Relaxed point defects in Sr3O4Tl2 (P-3m1)

Each is one defect in a periodic cell, named by the atoms that it adds and removes. Nearby atoms may have rearranged, and its site needn't be the most stable one. Unless it was free, the lattice is the bulk crystal's, which may come from another functional.

Sr in place of one O atom (O27Sr22Tl14, charge -3, atomic moments summing to 0.4 μB), relaxed in r2SCAN+rVV10:
63
Lattice="7.2351 6.2657 0 -1.8088 9.3986 0 0 0 15.0439" pbc="T T T"
O 1.921 4.962 1.317
O 3.764 8.108 1.344
O 5.546 11.266 1.318
O 0.135 1.803 1.36
O 5.564 4.999 1.365
O 0.098 8.158 1.383
O 1.878 11.22 1.374
Sr 0.101 3.942 2.795
Sr 5.479 7.065 2.868
Sr 0.194 10.231 2.89
Sr 3.778 10.186 2.91
Sr 5.524 13.293 2.883
Sr 3.628 3.912 3.037
Sr 1.901 7.083 2.953
O 3.717 12.279 3.947
O 0.082 5.973 3.981
O 3.726 6.05 4.011
O 5.605 9.079 4.165
O 1.976 9.196 4.155
O 1.666 2.791 4.275
Sr -0.112 2.671 5.889
Tl 3.684 8.901 6.028
Tl 4.953 14.914 6.004
Tl 4.415 11.981 6.118
Tl 0.297 6.084 6.221
Tl 0.612 9.182 6.189
Tl 3.128 2.729 6.347
Tl 3.624 5.746 6.263
Tl 5.595 13.433 9.022
Tl 1.964 7.146 9.073
Tl 5.579 7.133 9.067
Tl 0.131 10.218 9.123
Tl 0.117 3.949 9.188
Tl 3.808 3.986 9.205
Tl 3.74 10.258 9.156
O 1.925 2.922 10.7
O 0.172 5.936 10.654
O 3.788 6.023 10.689
O -1.724 9.181 10.719
O 1.973 9.185 10.741
O 5.563 9.221 10.732
O 3.726 12.286 10.723
Sr 0.125 1.86 12.029
Sr 1.96 4.99 12.042
Sr 5.567 4.983 12.047
Sr 0.128 8.107 11.981
Sr 3.763 8.123 12.026
Sr 1.924 11.251 12.045
Sr 5.553 11.278 12.043
O 3.746 3.933 13.531
O 0.133 3.95 13.526
O 1.933 7.076 13.503
O 5.549 7.079 13.519
O 0.124 10.185 13.499
O 3.738 10.216 13.534
O 5.56 13.339 13.515
Sr 1.932 2.888 14.973
Sr 0.129 6.05 14.978
Sr 3.739 6.008 15.012
Sr 1.935 9.147 14.98
Sr -1.685 9.153 14.976
Sr 5.545 9.163 14.962
Sr 3.715 12.301 15.028

Sr in place of one Tl atom (O28Sr22Tl13, charge +1), relaxed in r2SCAN+rVV10:
63
Lattice="7.2351 6.2657 0 -1.8088 9.3986 0 0 0 15.0439" pbc="T T T"
Sr 3.621 12.531 0.004
O 0.004 2.088 1.487
O 1.815 5.211 1.499
O 5.422 5.216 1.51
O -0.001 8.353 1.498
O 3.63 8.356 1.499
O 1.821 11.48 1.513
O 5.437 11.494 1.511
Sr 0.008 4.188 2.954
Sr 3.605 4.155 2.991
Sr 1.817 7.304 2.965
Sr 5.421 7.295 2.954
Sr 0.021 10.429 2.951
Sr 3.654 10.43 2.984
Sr 5.427 13.599 2.988
O 3.609 6.245 4.411
O 0.005 6.284 4.404
O 1.845 9.387 4.398
O 3.629 12.525 4.422
O 0.007 0.086 4.487
O 1.744 3.074 4.486
O 5.518 9.346 4.481
Sr 0.011 2.081 5.893
Tl 1.837 5.24 5.915
Tl 5.41 5.185 5.927
Tl 0.045 8.315 5.909
Tl 3.595 8.337 5.907
Tl 1.867 11.453 5.92
Tl 5.443 11.52 5.918
Tl -0.007 4.18 9.146
Tl 3.615 4.189 9.112
Tl 1.794 7.322 9.091
Tl 5.423 7.328 9.148
Tl 3.607 10.467 9.11
Tl 5.407 13.582 9.113
Tl -0.024 10.463 9.15
O -0.001 0.011 10.632
O 1.799 3.143 10.631
O 0.001 6.228 10.592
O 3.645 6.302 10.594
O 1.756 9.426 10.59
O 5.423 9.404 10.632
O 3.612 12.542 10.625
Sr 1.819 5.231 12.048
Sr -0.01 8.349 12.046
Sr 3.608 8.372 12.046
Sr -0.004 2.097 12.065
Sr 5.427 5.232 12.052
Sr 1.801 11.501 12.052
Sr 5.423 11.492 12.054
O 0.008 4.185 13.545
O 3.621 4.183 13.543
O 1.809 7.316 13.534
O 5.418 7.318 13.545
O 0 10.436 13.544
O 3.612 10.448 13.538
O 5.423 13.578 13.542
Sr 1.817 3.133 15.03
Sr -0.001 6.272 15.027
Sr 3.616 6.264 15.03
Sr -1.807 9.396 15.033
Sr 1.817 9.401 15.031
Sr 5.424 9.406 15.028

Tl in place of one O atom (O27Sr21Tl15, charge +1, atomic moments summing to 1 μB), relaxed in r2SCAN+rVV10:
63
Lattice="7.2351 6.2657 0 -1.8088 9.3986 0 0 0 15.0439" pbc="T T T"
O 1.793 5.225 1.447
O -0.003 2.065 1.487
O 5.454 5.23 1.493
O -0.037 8.368 1.509
O 3.621 8.354 1.474
O 1.786 11.479 1.466
O 5.414 11.51 1.484
Sr -0.007 4.164 2.937
Sr 3.606 4.194 2.905
Sr 1.789 7.306 2.939
Sr 5.362 7.354 2.888
Sr 0.054 10.489 2.881
Sr 5.421 13.494 2.911
Sr 3.599 10.442 2.964
O 1.818 3.118 4.338
O 3.643 6.276 4.296
O 5.39 9.425 4.341
O 0.002 6.236 4.357
O 1.77 9.392 4.351
O 3.545 12.531 4.352
Tl -1.721 9.39 5.797
Tl 1.818 5.136 5.852
Tl 3.832 8.272 5.891
Tl 1.7 11.289 5.86
Tl 5.35 11.699 5.93
Tl -0.097 2.835 6.105
Tl 4.844 4.848 6.052
Tl 0.7 7.924 6.165
Tl 5.447 7.306 9.122
Tl 3.62 10.437 9.101
Tl -0.002 10.452 9.116
Tl 5.434 13.593 9.127
Tl 0.001 4.236 9.177
Tl 3.608 4.15 9.168
Tl 1.861 7.304 9.202
O 0.001 0.011 10.632
O 1.803 3.147 10.647
O 1.821 9.403 10.646
O 5.432 9.404 10.623
O 3.617 12.53 10.631
O 0.013 6.279 10.672
O 3.634 6.257 10.657
Sr 0.001 2.096 12.038
Sr 5.434 5.223 12.043
Sr 0 8.365 12.042
Sr 3.63 8.36 12.041
Sr 1.809 11.494 12.041
Sr 5.424 11.497 12.039
Sr 1.812 5.227 12.058
O -0.007 4.186 13.547
O 3.617 4.184 13.549
O 1.812 7.317 13.547
O 5.427 7.321 13.548
O 0.002 10.444 13.542
O 3.616 10.442 13.543
O 5.421 13.574 13.543
Sr 1.8 3.138 14.991
Sr -0.001 6.278 15.002
Sr 3.613 6.271 15
Sr 1.811 9.396 15.002
Sr 5.423 9.415 15.005
Sr 3.608 12.531 14.995
Sr 5.424 15.661 15.009

Tl in place of one O atom (O27Sr21Tl15, charge +3), relaxed in r2SCAN+rVV10:
63
Lattice="7.2351 6.2657 0 -1.8088 9.3986 0 0 0 15.0439" pbc="T T T"
O 1.803 5.221 1.434
O -0.009 2.056 1.507
O 5.457 5.23 1.505
O -0.035 8.377 1.51
O 3.635 8.35 1.465
O 1.791 11.471 1.469
O 5.417 11.51 1.472
Sr 5.337 7.349 2.84
Sr 0 4.178 2.881
Sr 3.606 4.181 2.871
Sr 1.802 7.305 2.878
Sr 3.612 10.438 2.944
Sr 0.073 10.496 2.85
Sr 5.431 13.48 2.858
O 3.632 6.253 4.318
O 1.782 9.393 4.331
O 5.426 9.378 4.349
O 3.608 12.548 4.34
O 1.78 3.141 4.358
O 0.01 6.265 4.351
Tl 1.827 5.208 5.824
Tl -0.05 2.677 5.94
Tl 4.898 4.895 5.928
Tl 3.799 8.313 5.902
Tl 1.716 11.322 5.886
Tl 5.355 11.646 5.897
Tl 0.615 8.033 5.97
Tl -1.756 9.34 7.112
Tl 0.011 4.185 9.088
Tl 3.613 4.179 9.102
Tl 1.823 7.321 9.101
Tl 3.606 10.451 9.063
Tl 5.379 7.343 9.229
Tl 0.056 10.489 9.266
Tl 5.421 13.514 9.277
O 1.812 3.104 10.612
O -0.047 6.274 10.598
O 3.658 6.307 10.592
O 7.227 6.27 10.645
O 1.779 9.447 10.598
O 5.416 9.352 10.559
O 3.676 12.542 10.594
Sr 1.808 5.232 12.007
Sr 3.601 8.372 12.042
Sr -0.005 2.085 12.056
Sr 5.432 5.233 12.062
Sr -0.008 8.363 12.056
Sr 1.83 11.511 12.051
Sr 5.429 11.462 12.052
O 0.007 4.185 13.51
O 3.605 4.188 13.51
O 1.809 7.308 13.505
O 5.417 7.327 13.528
O 0.011 10.445 13.524
O 3.615 10.444 13.525
O 5.419 13.566 13.525
Sr 1.802 3.14 14.967
Sr 0.004 6.271 14.967
Sr 3.61 6.264 14.965
Sr 7.233 6.267 15.002
Sr 1.811 9.399 14.985
Sr 5.423 9.41 14.982
Sr 3.612 12.532 14.982

Tl in place of one O atom (O27Sr21Tl15, charge -1), relaxed in r2SCAN+rVV10:
63
Lattice="7.2351 6.2657 0 -1.8088 9.3986 0 0 0 15.0439" pbc="T T T"
O 0.01 2.09 1.438
O 1.794 5.239 1.412
O 5.443 5.252 1.441
O -0.039 8.371 1.447
O 3.617 8.378 1.417
O 1.791 11.491 1.419
O 5.413 11.51 1.435
Sr 3.594 4.235 2.947
Sr 5.378 7.401 2.893
Sr 0.054 10.48 2.886
Sr 3.589 10.453 2.943
Sr 5.374 13.503 2.903
Sr 0.013 4.191 2.971
Sr 1.77 7.31 2.957
O 3.654 6.38 4.188
O 1.862 3.08 4.251
O -0.08 6.292 4.262
O 1.789 9.385 4.307
O 5.384 9.499 4.295
O 3.509 12.511 4.291
Tl 5.423 15.619 5.552
Tl 3.789 8.255 5.843
Tl 1.75 11.303 5.816
Tl 5.356 11.682 5.897
Tl 0.014 2.74 6.03
Tl 4.741 4.934 6.078
Tl 1.717 5.099 6.122
Tl 0.567 7.883 6.127
Tl 5.465 7.282 9.072
Tl 3.634 10.408 9.089
Tl 0.023 10.472 9.07
Tl 5.472 13.568 9.074
Tl 3.639 4.116 9.181
Tl -0.009 4.229 9.177
Tl 1.913 7.312 9.191
O 0.018 0.018 10.625
O 1.811 3.144 10.679
O 3.652 6.227 10.685
O 0.058 6.274 10.709
O 1.849 9.401 10.685
O 5.452 9.398 10.654
O 3.631 12.525 10.663
Sr 0.015 2.093 12.033
Sr 5.455 5.222 12.033
Sr 0.018 8.368 12.025
Sr 3.648 8.355 12.038
Sr 1.821 11.485 12.038
Sr 5.443 11.499 12.029
Sr 1.831 5.223 12.063
O 0.002 4.186 13.54
O 3.634 4.183 13.545
O 1.821 7.32 13.542
O 5.437 7.321 13.537
O 3.628 10.45 13.536
O 0.008 10.45 13.534
O 5.432 13.581 13.531
Sr 0.001 0.008 15.005
Sr 1.806 3.149 15.007
Sr 0 6.28 15.006
Sr 3.622 6.277 15.012
Sr 1.814 9.399 14.995
Sr 5.436 9.424 15.001
Sr 3.607 12.543 14.998

Tl in place of one O atom (O27Sr21Tl15, charge -3), relaxed in r2SCAN+rVV10:
63
Lattice="7.2351 6.2657 0 -1.8088 9.3986 0 0 0 15.0439" pbc="T T T"
Sr 3.617 12.543 0
O -0.021 2.099 1.422
O 1.796 5.227 1.398
O 5.446 5.249 1.448
O -0.041 8.366 1.426
O 3.622 8.363 1.397
O 1.775 11.491 1.402
O 5.432 11.504 1.415
Sr -0.011 10.48 2.912
Sr 0.004 4.192 2.987
Sr 3.591 4.207 2.999
Sr 1.763 7.307 2.964
Sr 5.366 7.388 2.953
Sr 3.583 10.423 2.957
Sr 5.386 13.508 2.958
O 3.599 6.351 4.139
O 1.827 3.085 4.247
O 1.727 9.438 4.154
O 3.573 12.468 4.205
O -0.056 6.263 4.262
O 5.388 9.487 4.261
Tl 7.057 6.221 5.659
Tl 1.666 11.245 5.867
Tl 5.327 11.658 5.894
Tl 3.918 7.977 5.986
Tl 0.653 8.162 6.039
Tl 0.016 2.732 6.064
Tl 4.659 4.775 6.18
Tl 1.574 5.216 6.232
Tl 5.58 7.309 8.955
Tl 0.036 10.461 9.036
Tl 5.491 13.563 9.043
Tl 3.665 10.403 9.107
Tl 3.613 4.148 9.227
Tl -0.002 4.2 9.197
Tl 1.937 7.274 9.159
O 3.641 6.21 10.738
O -1.76 9.393 10.654
O 1.882 9.398 10.722
O 3.622 12.543 10.702
O 1.824 3.162 10.751
O 0.08 6.262 10.761
O 5.445 9.482 10.767
Sr 0.012 2.099 12.028
Sr 5.465 5.233 12.032
Sr 3.667 8.35 12.043
Sr 0.039 8.37 12.021
Sr 1.836 5.226 12.106
Sr 1.827 11.484 12.055
Sr 5.444 11.535 12.064
O 5.448 7.312 13.547
O 0.004 10.446 13.541
O 0.001 4.185 13.569
O 3.651 4.18 13.576
O 1.826 7.328 13.568
O 3.62 10.459 13.568
O 5.435 13.605 13.557
Sr 0.001 0.01 15.028
Sr 1.805 3.139 15.022
Sr -0.004 6.287 15.029
Sr 3.627 6.277 15.04
Sr 1.804 9.402 15.021
Sr 5.426 9.413 15.012

Tl in place of one O atom (O27Sr21Tl15, charge +2, atomic moments summing to 0.5 μB), relaxed in r2SCAN+rVV10:
63
Lattice="7.2351 6.2657 0 -1.8088 9.3986 0 0 0 15.0439" pbc="T T T"
O 1.798 5.227 1.421
O -0.004 2.059 1.501
O 5.454 5.238 1.497
O -0.041 8.381 1.504
O 3.632 8.351 1.454
O 1.777 11.473 1.463
O 5.415 11.523 1.461
Sr -0.004 4.195 2.87
Sr 3.595 4.185 2.86
Sr 1.803 7.306 2.871
Sr 5.349 7.354 2.856
Sr 3.606 10.446 2.924
Sr 0.058 10.487 2.879
Sr 5.421 13.502 2.884
O 1.783 3.172 4.336
O 0.003 6.254 4.321
O 3.613 6.27 4.287
O 1.81 9.387 4.312
O 5.413 9.426 4.306
O 3.575 12.529 4.312
Tl -0.054 2.565 5.824
Tl 4.975 4.956 5.835
Tl 1.855 5.206 5.847
Tl 0.559 8.04 5.91
Tl 3.764 8.337 5.887
Tl 1.742 11.358 5.877
Tl 5.38 11.612 5.882
Tl -1.752 9.335 7.139
Tl 0.024 4.168 9.097
Tl 3.626 4.184 9.111
Tl 1.814 7.311 9.125
Tl 3.604 10.44 9.089
Tl 5.345 7.358 9.229
Tl 0.096 10.505 9.265
Tl 5.432 13.448 9.273
O 1.81 3.133 10.641
O 0 6.254 10.645
O 3.634 6.276 10.634
O 7.231 6.268 10.638
O 1.812 9.418 10.644
O 5.419 9.393 10.595
O 3.631 12.518 10.632
Sr -0.007 2.087 12.047
Sr 1.812 5.227 12.031
Sr 5.434 5.224 12.051
Sr -0.005 8.36 12.051
Sr 3.607 8.366 12.052
Sr 1.823 11.505 12.062
Sr 5.43 11.467 12.059
O -0.001 4.182 13.531
O 3.612 4.182 13.533
O 1.811 7.314 13.529
O 5.42 7.323 13.533
O 0.003 10.445 13.529
O 3.616 10.443 13.545
O 5.419 13.571 13.533
Sr 1.796 3.137 14.976
Sr 0.001 6.278 14.973
Sr 3.614 6.262 14.975
Sr 7.232 6.272 14.999
Sr 1.802 9.399 14.99
Sr 5.427 9.408 14.989
Sr 3.608 12.538 14.989

Tl in place of one O atom (O27Sr21Tl15, charge -2, atomic moments summing to 0.5 μB), loosely relaxed in r2SCAN+rVV10:
63
Lattice="7.2351 6.2657 0 -1.8088 9.3986 0 0 0 15.0439" pbc="T T T"
O -0.01 2.099 1.437
O 1.787 5.235 1.398
O -0.045 8.367 1.444
O 3.624 8.363 1.412
O 1.772 11.488 1.418
O 5.427 11.516 1.436
O 5.446 5.25 1.453
Sr 5.372 7.394 2.942
Sr 0.004 10.485 2.92
Sr 5.375 13.511 2.947
Sr 0.005 4.201 2.99
Sr 3.579 4.221 2.96
Sr 1.772 7.313 2.956
Sr 3.589 10.439 2.954
O 3.614 6.349 4.161
O 1.753 9.431 4.19
O 3.52 12.494 4.246
O 1.833 3.106 4.264
O -0.055 6.297 4.27
O 5.39 9.501 4.275
Tl 7.124 6.199 5.658
Tl 1.723 11.27 5.839
Tl 5.336 11.714 5.918
Tl 3.923 8.078 5.957
Tl -0.016 2.719 6.074
Tl 4.65 4.859 6.119
Tl 0.681 8.116 6.051
Tl 1.574 5.176 6.164
Tl 5.518 7.288 9.074
Tl 3.655 10.393 9.101
Tl 0.036 10.463 9.064
Tl 5.478 13.548 9.062
Tl 3.629 4.131 9.211
Tl 0.001 4.19 9.182
Tl 1.911 7.285 9.168
O 1.82 3.138 10.729
O 3.656 6.221 10.719
O 0.06 6.267 10.738
O -1.769 9.4 10.655
O 1.872 9.391 10.709
O 5.449 9.408 10.711
O 3.633 12.519 10.688
Sr 0.018 2.085 12.047
Sr 5.466 5.221 12.041
Sr 0.028 8.363 12.035
Sr 1.832 5.222 12.09
Sr 3.658 8.343 12.061
Sr 1.825 11.476 12.059
Sr 5.449 11.502 12.053
O 0.005 10.442 13.548
O 5.428 13.587 13.548
O -0.001 4.175 13.559
O 3.648 4.178 13.562
O 1.824 7.325 13.562
O 5.448 7.31 13.554
O 3.626 10.451 13.558
Sr 0.003 0.005 15.035
Sr 1.809 3.143 15.019
Sr -0.006 6.282 15.015
Sr 3.625 6.273 15.031
Sr 1.806 9.405 15.023
Sr 5.424 9.416 15.022
Sr 3.613 12.536 15.036

Tl in place of one Sr atom (O28Sr20Tl15, charge +1), loosely relaxed in r2SCAN+rVV10:
63
Lattice="7.2351 6.2657 0 -1.8088 9.3986 0 0 0 15.0439" pbc="T T T"
Sr 0.002 6.279 0
Sr 3.63 12.539 0.006
O -0.002 1.971 1.4
O 5.529 5.278 1.4
O -0.093 8.415 1.403
O 1.816 5.22 1.479
O 3.603 8.345 1.48
O 1.814 11.502 1.472
O 5.445 11.466 1.477
Sr 0.009 4.173 2.973
Sr 3.623 4.162 2.975
Sr 1.817 7.299 2.977
Sr 5.438 7.3 2.97
Sr 0.002 10.438 2.97
Sr 3.623 10.438 2.978
Sr 5.432 13.569 2.963
O 1.825 3.13 4.355
O 0.006 6.246 4.353
O 3.619 6.26 4.351
O -1.798 9.388 4.379
O 1.802 9.384 4.368
O 5.45 9.382 4.367
O 3.629 12.539 4.371
Tl 0.017 2.07 5.906
Tl 1.826 5.205 5.9
Tl 5.444 5.21 5.908
Tl 0.015 8.338 5.906
Tl 3.637 8.335 5.896
Tl 1.822 11.472 5.899
Tl 5.445 11.473 5.898
Tl -0.019 4.193 9.142
Tl 3.602 4.194 9.139
Tl 1.789 7.33 9.14
Tl 5.412 7.327 9.13
Tl -0.019 10.456 9.132
Tl 3.6 10.463 9.139
Tl 5.409 13.594 9.133
O 1.796 3.126 10.669
O -0.022 6.286 10.673
O 3.624 6.284 10.669
O 7.225 6.277 10.658
O 1.807 9.403 10.685
O 5.418 9.417 10.684
O 3.6 12.538 10.685
Sr -0.007 2.095 12.072
Sr 1.805 5.228 12.06
Sr 5.423 5.232 12.07
Sr -0.01 8.371 12.071
Sr 3.606 8.368 12.066
Sr 1.802 11.497 12.06
Sr 5.419 11.492 12.061
O -0.02 4.198 13.561
O 3.612 4.158 13.563
O 1.822 7.317 13.558
O 5.522 7.254 13.636
O -0.105 10.393 13.642
O 3.614 10.452 13.56
O 5.428 13.693 13.636
Sr 1.796 3.134 15.037
Sr 3.626 6.263 15.034
Tl 7.234 6.264 15.041
Sr 1.804 9.399 15.039
Sr 5.423 9.387 15.039

Tl in place of one Sr atom (O28Sr20Tl15, charge -1), relaxed in r2SCAN+rVV10:
63
Lattice="7.2351 6.2657 0 -1.8088 9.3986 0 0 0 15.0439" pbc="T T T"
Sr 1.795 3.113 0.003
Sr -0.013 6.287 0.003
Sr 3.642 6.267 0.004
O 1.812 5.218 1.495
O 3.648 8.351 1.488
O 1.798 11.462 1.487
O 5.418 11.507 1.488
O 0.007 2.24 1.603
O 5.292 5.14 1.604
O 0.139 8.269 1.606
Sr 5.457 7.296 2.949
Sr 5.426 13.591 2.949
Sr 3.591 4.141 3.01
Sr -0.002 4.211 3.009
Sr 1.857 7.288 3.009
Sr -0.013 10.421 2.95
Sr 3.625 10.436 2.96
O 1.792 3.106 4.444
O 3.658 6.243 4.444
O 0.006 6.289 4.443
O -1.801 9.389 4.386
O 1.831 9.405 4.407
O 5.416 9.391 4.406
O 3.633 12.505 4.407
Tl 0.005 2.066 5.904
Tl 1.826 5.206 5.944
Tl 5.454 5.198 5.906
Tl 3.652 8.344 5.917
Tl 0.015 8.353 5.903
Tl 1.822 11.453 5.917
Tl 5.427 11.48 5.916
Tl -0.001 4.186 9.122
Tl 3.602 4.212 9.121
Tl 1.776 7.322 9.123
Tl 5.409 7.315 9.133
Tl -0.029 10.468 9.132
Tl 3.6 10.46 9.095
Tl 5.421 13.599 9.131
O 1.792 3.16 10.631
O 0.009 6.275 10.632
O 3.597 6.26 10.63
O 1.768 9.424 10.594
O 5.421 9.378 10.596
O 3.634 12.561 10.594
O 7.227 6.276 10.651
Sr 3.569 8.378 12.028
Sr 1.835 11.525 12.03
Sr 5.426 11.455 12.03
Sr -0.001 2.074 12.091
Sr 1.802 5.23 12.077
Sr 5.439 5.247 12.09
Sr -0.03 8.371 12.09
O 5.287 7.398 13.432
O 0.134 10.525 13.436
O 5.42 13.427 13.436
O 0.008 4.16 13.549
O 1.779 7.314 13.55
O 3.614 10.446 13.543
O 3.627 4.204 13.551
Tl 0 0.001 15.04
Sr 1.785 9.397 15.034
Sr 5.44 9.38 15.035
Sr 3.631 12.553 15.032
